Relaxed structures: P63/mmc Ho(10-10) on Pmmn Cu3Sn(100)

4 cells of Ho(10-10) on 3 of Cu3Sn(100), with [0001] along [010]; the film is strained by −0.8% and −1.5% in the plane and +0.7% along its normal. The learned potential PET-MAD placed the film on the substrate, for up to three pairs of terminations. DFT then relaxed up to 6 Å on each side of the interface, with the rest of the substrate held and the rest of the film rigid, and the same atoms of each slab alone.

The interface (Cu54Ho32Sn18), relaxed in r2SCAN+rVV10:
104
Lattice="0 5.4595 0 -14.2699 0 0 0 0 38.4" pbc="T T F"
Sn -10.278 2.734 7.401
Sn -5.522 2.734 7.401
Sn -0.765 2.734 7.401
Cu -10.449 0.003 7.739
Cu -5.692 0.003 7.739
Cu -0.935 0.003 7.739
Cu -12.642 1.413 7.737
Cu -7.885 1.413 7.737
Cu -3.128 1.413 7.737
Cu -12.643 4.05 7.738
Cu -7.886 4.05 7.738
Cu -3.13 4.05 7.738
Sn -13.49 0.002 9.802
Sn -8.734 0.002 9.802
Sn -3.977 0.002 9.802
Cu -11.117 1.422 9.792
Cu -6.36 1.422 9.792
Cu -1.604 1.422 9.792
Cu -13.402 2.732 9.808
Cu -8.645 2.732 9.808
Cu -3.889 2.732 9.808
Cu -11.115 4.039 9.791
Cu -6.358 4.039 9.791
Cu -1.602 4.039 9.791
Cu -10.472 0 11.908
Cu -5.715 0 11.908
Cu -0.958 0 11.908
Cu -12.63 1.387 11.924
Cu -7.873 1.387 11.924
Cu -3.116 1.387 11.924
Cu -12.631 4.073 11.923
Cu -7.875 4.073 11.923
Cu -3.118 4.073 11.923
Sn -10.263 2.73 11.964
Sn -5.506 2.73 11.964
Sn -0.75 2.73 11.964
Sn -8.716 0.025 14.043
Sn -4.075 0.011 14.04
Cu -1.713 1.302 14.019
Cu -1.721 4.174 14.002
Sn -13.506 5.442 14.009
Cu -11.111 1.313 14.094
Cu -6.366 1.403 14.14
Cu -13.219 2.721 14.057
Cu -3.89 2.75 14.144
Cu -8.576 2.772 14.101
Cu -11.082 4.089 14.11
Cu -6.37 4.06 14.166
Sn -0.851 2.768 15.979
Cu -12.67 1.287 16.163
Cu -3.141 1.392 16.192
Cu -7.895 1.466 16.185
Cu -12.619 4.135 16.195
Cu -3.126 4.198 16.212
Cu -10.367 5.408 16.226
Cu -0.855 5.433 16.154
Cu -5.535 0.015 16.329
Sn -10.239 2.675 16.301
Cu -7.873 4.295 16.272
Sn -5.551 2.741 16.487
Cu -13.592 2.643 18.008
Cu -7.066 0.519 18.225
Cu -1.351 1.367 18.159
Cu -11.331 1.149 18.294
Cu -3.623 2.855 18.328
Cu -7.492 2.97 18.326
Sn -3.57 0.137 18.479
Cu -11.455 3.617 18.461
Cu -1.455 3.969 18.539
Sn -13.498 5.283 18.614
Sn -9.294 4.924 18.67
Cu -5.615 4.272 19.067
Ho -9.398 2.136 20.216
Ho -5.714 1.782 20.308
Ho -12.987 2.239 20.588
Ho -2.256 2.063 20.672
Ho -11.198 4.939 21.241
Ho -7.552 4.671 21.303
Ho -4.097 4.604 21.453
Ho -0.555 4.865 21.466
Ho -7.607 1.981 23.416
Ho -11.115 2.085 23.426
Ho -4.098 1.945 23.502
Ho -0.453 2.052 23.539
Ho -12.943 4.78 24.426
Ho -9.387 4.759 24.419
Ho -5.865 4.718 24.49
Ho -2.271 4.736 24.483
Ho -12.961 2.022 26.557
Ho -9.393 2.022 26.557
Ho -5.826 2.022 26.557
Ho -2.258 2.022 26.557
Ho -11.178 4.753 27.669
Ho -7.611 4.753 27.669
Ho -4.043 4.753 27.669
Ho -0.476 4.753 27.669
Ho -11.185 2.02 29.641
Ho -7.618 2.02 29.641
Ho -4.05 2.02 29.641
Ho -0.483 2.02 29.641
Ho -12.968 4.753 30.8
Ho -9.4 4.753 30.8
Ho -5.833 4.753 30.8
Ho -2.265 4.753 30.8

The strained slab of P63/mmc Ho(10-10) alone (Ho32), relaxed in r2SCAN+rVV10:
32
Lattice="0 5.4595 0 -14.2699 0 0 0 0 24" pbc="T T F"
Ho -12.985 2.062 6.854
Ho -9.418 2.062 6.854
Ho -5.85 2.062 6.854
Ho -2.283 2.062 6.854
Ho -11.202 4.792 8.01
Ho -7.634 4.792 8.01
Ho -4.067 4.792 8.01
Ho -0.499 4.792 8.01
Ho -11.201 2.062 9.861
Ho -7.634 2.062 9.861
Ho -4.066 2.062 9.861
Ho -0.499 2.062 9.861
Ho -12.986 4.792 10.983
Ho -9.418 4.792 10.983
Ho -5.851 4.792 10.982
Ho -2.283 4.792 10.982
Ho -12.98 2.062 13.081
Ho -9.413 2.062 13.081
Ho -5.846 2.062 13.081
Ho -2.278 2.062 13.081
Ho -11.198 4.793 14.193
Ho -7.63 4.793 14.193
Ho -4.063 4.793 14.193
Ho -0.495 4.793 14.193
Ho -11.205 2.06 16.166
Ho -7.638 2.06 16.166
Ho -4.07 2.06 16.166
Ho -0.503 2.06 16.166
Ho -12.988 4.793 17.325
Ho -9.42 4.793 17.325
Ho -5.853 4.793 17.325
Ho -2.285 4.793 17.325
